Relaxed structures: amorphous Hf48Y26Al20Zr6 oxide

A learned potential made each cell by melting and quenching, and DFT then relaxed it at 0 K.

A cell of the glass, with its volume free (Al7Hf17O62Y9Zr2), relaxed in r2SCAN+rVV10:
97
Lattice="10.7437 0 0 0 10.7437 0 0 0 10.7437" pbc="T T T"
Y 9.628 9.304 0.013
Y 5.947 3.496 0.243
Hf 2.11 7.61 0.193
O 4.071 7.892 0.248
O 7.303 1.757 0.623
O 1.289 3.099 0.874
O 9.53 4.58 0.868
O 2.799 0.467 1.056
O 5.172 10.011 1.075
Y 9.871 2.277 1.151
O 3.952 3.301 1.164
O 1.524 5.883 1.206
O 0.834 8.72 1.204
O 6.242 6.874 1.298
O 9.13 7.57 1.264
Hf 6.923 0.055 1.72
Hf 8.166 5.928 1.696
O 8.858 10.409 2.03
Hf 5.001 8.229 2.242
O 0.47 1.001 2.306
O 6.981 4.202 2.255
Y 2.409 4.066 2.51
Hf 2.158 0.105 2.899
Y 10.738 7.64 2.892
O 3.231 8.992 2.88
O 6.405 9.289 3.18
O 6.63 1.256 3.395
O 9.165 6.066 3.522
O 9.231 2.386 3.555
Hf 9.846 0.279 3.679
O 2.92 1.927 3.685
Hf 7.287 3.061 3.805
O 4.51 6.966 3.798
O 0.42 9.569 3.807
O 1.726 6.899 3.98
O 0.805 3.993 4.062
O 3.481 4.7 4.414
Al 5.158 5.581 4.787
O 5.712 3.768 4.914
Hf 3.156 8.203 4.873
O 6.799 6.386 4.963
O 2.653 10.151 4.965
O 0.409 1.251 5.063
Y 6.391 10.282 5.137
O 8.614 10.669 5.209
Zr 3.813 2.745 5.324
Hf 10.29 3.119 5.341
Hf 1.639 5.439 5.321
O 8.338 3.859 5.502
Hf 8.743 6.106 5.534
O 4.927 1.07 5.7
O 4.868 8.603 5.922
Al 1.572 0.304 5.951
O 9.88 7.753 6.014
O 10.544 5.156 6.157
O 2.278 3.911 6.55
O 4.961 5.768 6.607
O 2.32 6.93 6.557
O 7.457 8.886 6.579
O 2.666 1.409 6.85
Hf 9.304 9.599 6.887
Zr 6.224 7.4 6.983
Y 6.662 3.924 7.221
O 0.831 10.013 7.157
O 0.067 2.541 7.293
O 7.725 5.972 7.348
O 4.536 3.196 7.396
O 6.719 1.784 7.486
Al 1.758 2.666 7.749
Hf 4.774 1.159 7.764
O 9.084 0.644 7.927
Y 0.303 7.179 7.971
Y 3.512 5.182 8.15
O 6.115 10.473 8.408
O 9.518 8.644 8.635
Al 1.843 10.205 8.656
Al 10.343 1.615 8.827
O 3.611 10.252 8.779
O 5.866 7.703 9.047
O 1.379 1.146 9.135
O 7.625 3.282 9.24
O 2.233 3.581 9.205
O 10.112 5.642 9.226
Hf 7.568 1.04 9.255
O 1.926 6.209 9.392
O 1.343 8.73 9.421
O 10.183 3.166 9.734
O 5.009 5.134 9.723
O 4.761 1.847 9.778
Al 8.844 4.499 9.803
Hf 5.224 9.471 9.888
O 9.595 0.778 10.275
Al 6.002 6.453 10.304
Hf 0.805 4.709 10.355
O 7.511 5.531 10.436
O 7.308 9.986 10.493
Hf 2.923 2.049 10.714

A cell of the glass, with its volume free (Al7Hf17O62Y9Zr2), relaxed in r2SCAN+rVV10:
97
Lattice="10.5411 0 0 0 10.5411 0 0 0 10.5411" pbc="T T T"
O 9.575 0.507 0.133
Al 8.106 3.159 0.124
Hf 0.501 4.614 0.096
O 6.949 1.722 0.232
O 1.717 8.747 0.177
O 6.76 6.696 0.348
Al 6.182 8.316 0.262
Hf 2.959 10.29 0.342
Y 4.992 5.079 0.396
O 4.496 1.047 0.49
O 4.435 8.383 0.537
O 3.051 6.186 0.889
O 9.659 2.921 0.955
O 6.935 4.138 1.144
O 7.19 9.589 1.1
O 1.77 1.202 1.189
Hf 8.182 5.746 1.391
Zr 0.14 7.88 1.359
O 1.672 3.876 1.602
O 10.271 5.774 1.749
Hf 10.348 1.223 1.982
Y 6.044 1.185 2.219
O 8.684 7.596 2.196
O 4.522 3.565 2.286
Hf 3.616 7.501 2.299
O 3.283 9.692 2.297
O 10.161 9.708 2.321
Hf 2.821 2.515 2.528
O 5.235 6.234 2.461
O 8.287 1.048 2.764
O 1.598 7.708 2.875
Hf 8.212 9.427 2.889
O 10.314 2.724 3.379
Y 0.576 4.787 3.459
O 7.944 4.952 3.47
O 6.172 9.846 3.494
Hf 5.871 4.721 3.634
O 1.539 0.951 3.73
O 4.196 1.315 3.774
O 6.506 2.672 3.901
O 2.769 5.692 3.88
Hf 3.034 10.242 4.2
O 2.186 3.31 4.295
O 3.932 8.203 4.3
Hf 8.494 2.511 4.373
O 8.045 8.495 4.701
O 6.179 6.413 4.924
O 0.217 6.461 4.922
Hf 1.979 7.304 4.925
O 9.645 0.88 4.966
Hf 5.916 8.492 5.008
Al 3.046 4.552 5.286
Hf 0.749 2.131 5.402
O 9.797 3.813 5.419
Y 8.564 6.369 5.428
O 4.757 4.03 5.481
O 1.696 9.245 5.51
Y 5.384 1.693 5.616
O 4.16 10.18 6.13
O 7.518 2.177 6.246
O 3.038 6.093 6.325
O 6.689 10.159 6.261
Y 8.948 9.918 6.383
O 2.275 1.298 6.544
O 1.893 3.966 6.656
O 5.523 7.891 6.919
O 7.573 5.206 6.972
Y 5.497 5.744 7.095
O 8.949 7.882 7.11
O 10.201 1.903 7.217
Hf 2.272 9.948 7.384
Al 1.717 5.628 7.496
Y 9.309 4.03 7.628
O 10.519 5.805 7.678
Hf 5.473 9.611 7.838
Al 7.464 1.61 7.901
O 1.82 7.627 7.9
O 0.271 9.784 7.9
O 5.713 1.232 8.195
O 8.446 0.256 8.452
Y 2.609 2.898 8.463
Zr 10.304 7.724 8.537
O 3.672 9.381 8.808
O 7.973 2.909 8.901
Hf 10.509 1.074 8.996
O 2.027 0.744 9.107
O 2.24 5.074 9.109
O 4.603 6.348 9.067
O 0.574 3.045 9.294
O 6.678 9.158 9.331
O 4.587 3.365 9.45
Hf 2.892 7.186 9.692
Al 5.467 1.921 9.858
Al 8.23 9.934 10.112
O 8.996 4.918 10.196
O 0.666 6.657 10.181
O 9.337 8.493 10.16

A cell of the glass, with its volume free (Al7Hf17O62Y9Zr2), relaxed in r2SCAN+rVV10:
97
Lattice="10.6146 0 0 0 10.6146 0 0 0 10.6146" pbc="T T T"
Hf 8.421 3.134 0.322
O 0.994 6.47 0.264
O 0.609 0.755 0.366
Hf 4.654 3.264 0.481
O 6.553 7.224 0.703
Al 1.484 8.182 0.676
O 4.736 9.33 0.74
O 10.439 3.465 0.778
O 5.038 1.255 0.931
O 7.064 9.97 0.927
Y 3.001 0.236 0.987
O 4.928 5.274 1.076
O 8.381 5.016 1.183
O 6.584 3.297 1.409
O 8.8 1.498 1.478
O 2.86 7.539 1.741
O 3.192 3.592 1.82
Y 10.445 5.366 1.806
O 1.42 9.521 1.827
O 9.417 9.551 1.93
Hf 6.705 5.511 2.156
Hf 5.931 8.598 2.244
Y 6.813 1.183 2.314
Hf 10.56 0.572 2.389
O 1.853 1.283 2.743
Y 3.415 5.733 2.731
O 7.745 7.189 3.07
O 5.332 6.854 3.241
O 0.129 7.214 3.18
O 1.398 4.8 3.328
O 4.155 9.679 3.258
O 7.015 9.792 3.507
Zr 2.124 8.763 3.603
Zr 2.433 3.004 3.667
Hf 9.203 8.485 3.675
O 9.578 4.561 3.843
O 9.688 1.637 3.977
O 4.279 1.908 3.999
O 0.265 9.747 3.989
O 6.88 4.485 4.145
O 3.842 4.457 4.479
Al 3.917 0.273 4.559
O 6.972 1.781 4.577
O 2.358 7.051 4.649
Hf 8.623 3.144 4.899
Hf 0.159 5.872 4.856
O 2.428 10.172 5.099
O 1.338 2.48 5.308
Hf 5.338 3.308 5.272
O 9.251 7.11 5.324
Y 7.031 6.52 5.413
Hf 6.925 10.411 5.4
O 8.822 9.605 5.492
Y 0.412 0.521 5.633
O 5.015 0.188 5.941
O 1.46 5.057 6.23
O 6.202 8.536 6.162
Y 3.329 6.069 6.328
O 9.467 4.624 6.373
O 5.345 5.193 6.442
O 9.48 2.124 6.6
O 3.991 2.771 6.625
O 6.853 3.187 6.805
Hf 0.543 3.453 6.924
O 7.625 0.163 7.305
Al 8.94 9.489 7.274
Hf 4.778 9.425 7.524
O 0.001 9.972 7.493
O 7.542 5.963 7.572
O 3.462 7.916 7.615
O 2.896 10.492 7.714
Al 6.094 4.617 8.048
O 0.904 7.158 7.958
Hf 7.916 1.972 8.097
O 1.548 2.146 8.06
Al 9.003 5.029 8.166
Hf 3.606 1.807 8.253
Hf 1.637 8.989 8.303
O 10.581 4.196 8.736
O 8.429 8.753 8.75
O 4.986 0.437 8.851
O 7.798 3.903 9.048
O 4.962 3.419 9.063
O 5.541 6.029 9.064
O 5.806 8.707 9.125
Hf 7.22 7.194 9.305
O 9.53 1.826 9.378
O 9.104 6.266 9.486
Al 0.05 6.972 9.465
O 7.205 1.275 9.881
Hf 0.783 2.466 9.963
O 0.176 8.687 10.026
O 2.633 8.887 10.061
O 2.895 2.163 10.226
Y 4.307 7.357 10.344
Al 5.854 10.562 10.343
Y 9.067 10.279 10.462

A cell of the glass, with its volume free (Al8Hf17O65Y10Zr2), relaxed in r2SCAN+rVV10:
102
Lattice="10.8257 0 0 0 10.8257 0 0 0 10.8257" pbc="T T T"
Hf 0.897 2.033 0.029
Y 8.594 3.663 0.13
O 0.177 0.243 0.337
Hf 5.545 5.967 0.286
O 7.01 7.409 0.504
O 9.313 8.894 0.648
Hf 9.17 6.922 0.746
O 4.372 10.241 0.694
O 4.61 2.121 1.256
O 7.303 2.163 1.255
O 10.163 2.651 1.347
Hf 5.969 0.532 1.433
O 1.625 8.414 1.525
Y 9.219 0.198 1.681
O 4.631 4.721 1.699
O 7.377 4.955 1.701
O 1.746 2.327 1.861
O 9.965 5.271 1.886
O 4.593 7.375 1.863
Hf 3.473 9.051 2.104
O 1.757 5.692 2.176
Hf 6.092 3.434 2.37
O 7.306 10.155 2.472
Hf 0.599 3.881 2.584
Y 6.476 8.031 2.656
O 8.627 7.275 2.79
Al 1.357 7.306 2.861
O 2.549 10.65 3.225
O 5.796 1.395 3.324
Y 3.35 1.944 3.287
O 10.328 9.751 3.264
O 4.966 9.612 3.409
Hf 8.595 5.259 3.533
Y 3.83 5.697 3.573
O 8.556 1.245 3.74
O 2.802 7.807 3.838
Al 0.916 10.562 3.896
O 2.073 3.715 3.973
O 5.946 6.324 3.999
O 4.774 3.682 4.098
O 7.313 3.823 4.082
O 10.023 3.772 4.086
O 0.268 7.313 4.232
Hf 7.033 0.029 4.421
O 0.53 1.316 4.546
Hf 9.224 8.386 4.481
Al 9.738 2.067 4.705
O 7.147 8.687 4.682
O 8.516 6.412 5.218
Al 6.055 3.869 5.301
Y 3.824 9.49 5.351
O 1.42 9.784 5.444
O 8.817 10.207 5.492
O 3.242 2.015 5.742
Al 2.312 3.547 5.704
Al 0.959 8.095 5.709
O 5.531 0.137 5.826
Hf 6.479 7.043 5.851
O 2.8 5.164 5.998
O 5.878 5.189 6.448
O 4.776 7.903 6.363
O 10.131 8.167 6.395
O 9.531 1.994 6.455
O 6.302 2.696 6.581
Y 1.331 0.89 6.767
O 1.101 3.115 6.921
O 2.014 7.492 6.882
Hf 4.742 1.517 7.079
Al 1.655 5.775 7.172
O 10.744 5.464 7.27
Hf 9.332 9.868 7.401
O 7.556 7.741 7.454
O 3.323 10.815 7.458
O 8.278 4.735 7.568
Zr 9.948 3.48 7.667
Hf 9.154 6.579 7.898
O 7.723 10.624 8.23
O 0.112 10.664 8.182
O 4.385 3.32 8.268
Hf 6.343 4.227 8.283
Y 3.882 7.301 8.379
O 2.211 5.738 8.79
O 9.484 8.406 8.893
O 5.791 6.102 9.01
O 5.31 1.092 9.111
O 7.726 2.665 9.088
O 5.148 9.019 9.061
Al 7.102 1.037 9.283
O 10.458 3.021 9.547
O 2.465 8.896 9.507
Hf 3.751 10.354 9.486
Y 7.215 8.771 9.561
O 2.671 1.353 9.94
O 8.728 5.828 9.866
Y 0.384 9.112 10.22
Zr 3.981 2.967 10.256
O 5.848 3.999 10.368
O 3.747 6.598 10.553
O 7.259 0.005 10.734
O 2.204 3.878 10.721
Hf 1.949 5.878 10.746
O 0.222 6.868 10.687

A cell of the glass, with its volume free (Al7Hf17O64Y9Zr3), relaxed in r2SCAN+rVV10:
100
Lattice="10.8036 0 0 0 10.8036 0 0 0 10.8036" pbc="T T T"
O 3.045 5.517 0.126
O 3.352 2.706 0.203
O 0.14 10.28 0.156
Al 4.246 9.566 0.386
Zr 0.943 5.739 0.571
O 5.182 7.911 0.571
O 7.277 5.806 1.029
Hf 1.339 8.918 0.986
Al 10.379 0.922 1.077
O 8.273 8.819 1.057
O 5.895 3.033 1.204
Al 8.876 5.089 1.196
O 5.345 10.554 1.456
O 9.023 3.416 1.615
Hf 7.369 10.439 1.684
O 3.05 9.763 1.836
O 1.793 7.148 1.851
O 0.99 4.371 1.991
O 8.966 0.725 2.08
Y 2.259 2.712 2.215
O 9.894 6.155 2.232
Y 5.512 6.213 2.255
O 0.666 1.22 2.444
O 0.363 9.167 2.769
Al 4.265 10.61 2.885
O 3.892 1.494 2.982
O 4.085 4.546 2.969
Hf 5.371 2.912 3.114
Hf 8.476 2.514 3.227
Y 9.129 7.998 3.182
O 6.735 1.324 3.273
O 4.576 7.956 3.367
O 7.011 4.042 3.644
O 7.335 9.498 3.556
O 7.063 6.799 3.707
Y 2.417 7.988 3.733
Y 0.189 5.055 3.983
Zr 0.149 10.732 4.34
O 9.412 3.671 4.548
O 5.061 10.3 4.464
O 1.867 3.423 4.552
O 9.018 0.929 4.676
O 1.938 6.173 4.722
Hf 6.027 8.203 4.795
O 2.224 9.959 4.783
O 9.402 6.492 4.929
O 4.729 3.115 5.048
Hf 3.401 4.767 4.962
O 10.021 9.162 5.047
Hf 7.043 0.345 5.127
Hf 7.766 5.3 5.167
O 4.754 6.219 5.315
O 0.495 1.227 5.894
O 7.166 2.221 6.001
O 7.414 9.449 6.149
Hf 3.701 10.256 6.12
O 7.018 6.931 6.315
Y 9.365 2.414 6.533
O 4.835 8.58 6.507
O 3.401 1.365 6.647
Hf 1.744 2.65 6.552
Y 9.221 8.004 6.733
O 5.614 0.465 6.818
O 8.678 4.649 6.804
Hf 5.291 2.602 6.858
O 0.287 3.867 7.016
O 3.285 4.111 6.964
O 6.165 4.519 7.027
Hf 5.182 6.385 7.285
O 0.09 6.88 7.73
O 0.027 9.543 7.945
O 2.699 10.009 7.894
O 8.545 0.751 8.139
O 3.132 7.093 8.096
Y 6.409 9.722 8.108
Al 7.521 4.323 8.24
Hf 10.205 5.065 8.489
Hf 1.498 8.228 8.512
Al 3.18 0.856 8.582
O 1.908 2.119 8.603
O 4.393 2.313 8.726
O 9.047 3.332 8.725
O 8.088 5.877 8.839
O 5.748 7.68 8.855
O 8.328 8.886 8.883
O 4.689 5.227 9.028
O 6.741 2.897 9.184
Hf 9.672 10.327 9.279
Hf 3.035 3.895 9.387
Al 8.261 1.941 9.532
O 1.191 4.723 9.467
O 4.361 0.04 9.85
Hf 4.038 6.931 9.955
O 9.736 1.421 10.343
Y 7.503 7.323 10.297
O 0.64 7.684 10.287
O 2.899 8.684 10.288
O 7.17 0.661 10.527
Zr 5.403 1.893 10.508
O 9.858 5.408 10.565

A cell of the glass, with its volume free (Al7Hf17O62Y9Zr2), relaxed in r2SCAN+rVV10:
97
Lattice="10.6849 0 0 0 10.6849 0 0 0 10.6849" pbc="T T T"
Al 4.087 3.292 0.004
Al 8.498 10.123 0
O 8.519 8.406 0.057
O 2.759 6.806 0.289
O 6.959 0.213 0.353
O 3.739 9.563 0.385
O 7.691 5.844 0.456
O 2.789 4.154 0.784
O 0.118 6.746 0.942
O 9.56 0.412 0.99
O 1.969 0.812 1.199
O 5.111 2.594 1.249
Hf 6.63 4.387 1.249
O 10.362 3.091 1.404
O 7.675 2.693 1.655
Hf 6.218 1.079 1.941
Hf 0.574 10.142 1.856
Y 8.951 6.863 2.027
Al 3.85 9.119 2.018
Hf 3.147 5.808 2.103
Y 1.739 2.692 2.174
O 5.096 5.279 2.152
O 4.287 7.541 2.642
O 4.951 10.371 2.699
O 10.1 8.718 2.791
O 2.246 9.323 2.781
Hf 9.32 2.225 2.859
O 7.456 5.319 3.065
O 7.268 8.042 3.125
O 10.538 0.655 3.414
O 2.701 4.181 3.375
O 7.564 0.844 3.478
O 1.916 6.38 3.597
Hf 5.816 6.636 3.74
O 0.244 3.233 4.004
Y 8.461 9.591 4.039
O 2.695 1.725 4.064
O 10.13 5.87 4.056
Y 1.031 8.185 4.242
O 8.274 3.146 4.286
Al 1.068 4.876 4.283
Y 3.919 10.659 4.634
O 4.698 5.158 4.829
O 5.246 1.851 4.941
Hf 8.46 5.046 4.949
Hf 3.657 3.34 5.077
O 1.929 9.993 5.317
Y 0.795 1.327 5.357
O 7.269 6.591 5.427
O 4.928 7.851 5.352
Hf 7.239 1.91 5.549
O 9.936 8.792 5.661
O 2.01 4.533 5.824
O 9.04 0.983 5.928
O 7.336 9.77 5.948
O 1.618 7.506 6.302
O 7.435 3.817 6.42
Y 3.508 6.222 6.43
O 2.569 2.031 6.639
O 9.708 5.408 6.563
Hf 6.503 8.088 6.585
O 4.166 10.265 6.81
Hf 10.379 7.265 7.042
O 4.61 3.524 7.055
O 0.44 0.162 7.224
Hf 9.269 10.111 7.21
Hf 2.053 9.477 7.268
O 6.436 1.654 7.453
Hf 4.276 1.452 7.702
O 8.531 8.005 7.713
O 5.435 6.146 7.834
Hf 6.325 4.088 8.065
Y 1.703 3.395 8.248
Al 9.441 4.974 8.25
O 0.435 8.637 8.335
O 2.685 5.356 8.44
O 3.332 7.976 8.4
O 6.36 8.831 8.45
O 10.172 3.479 8.494
O 7.808 5.431 8.601
O 2.813 10.612 8.801
O 10.523 6.231 8.868
O 8.519 0.254 9.036
Al 6.895 1.155 9.17
O 5.249 0.605 9.307
O 3.478 2.498 9.296
Zr 4.582 9.365 9.354
O 7.293 2.853 9.548
Hf 4.102 6.228 9.514
O 0.886 1.701 9.628
Zr 7.363 7.25 9.554
O 5.245 4.554 10.094
Hf 0.987 7.448 10.123
Al 1.835 0.352 10.182
Y 9.618 2.296 10.204
O 5.471 7.525 10.312
O 0.944 9.458 10.668
